Relaxed crystal structures

Bi2PdO4 (P4mm), relaxed in r2SCAN+rVV10:
{"group": "P4mm", "cell": {"a": 5.634, "c": 3.458}, "sites": [["Bi", "2c", 0.5, 0, 0.314], ["Pd", "1a", 0, 0, 0.9605], ["O", "4d", 0.2499, 0.2499, -0.0095]]}

Bi3AlO6 (R3), relaxed in r2SCAN+rVV10:
{"group": "R3", "cell": {"a": 5.794, "c": 14.363}, "sites": [["Bi", "3a", 0, 0, 0.027], ["Bi", "3a", 0, 0, 0.5308], ["Bi", "3a", 0, 0, 0.7545], ["Al", "3a", 0, 0, 0.2409], ["O", "9b", 0.2463, 0.3241, 0.3031], ["O", "9b", 0.2685, 0.0335, 0.1487]]}

LiBiO2 (Cc), relaxed in r2SCAN+rVV10:
{"group": "Cc", "cell": {"a": 7.87, "b": 7.604, "c": 5.681, "beta": 137.53}, "sites": [["Bi", "4a", 0, 0.8911, 0], ["Li", "4a", 0.5538, 0.8634, 0.9995], ["O", "4a", 0.1895, 0.8843, 0.5788], ["O", "4a", 0.735, 0.9806, 0.4419]]}

Bi2GaAlO6 (Cm), relaxed in r2SCAN+rVV10:
{"group": "Cm", "cell": {"a": 10.357, "b": 5.178, "c": 5.192, "beta": 118.05}, "sites": [["Bi", "2a", 0, 0, 0], ["Bi", "2a", 0.4979, 0, 0.5038], ["Al", "2a", 0.2819, 0, 0.8242], ["Ga", "2a", 0.7759, 0, 0.3143], ["O", "2a", 0.0881, 0, 0.6542], ["O", "2a", 0.5761, 0, 0.1344], ["O", "4b", 0.3409, 0.2436, 0.1305], ["O", "4b", 0.3405, 0.2483, 0.6375]]}
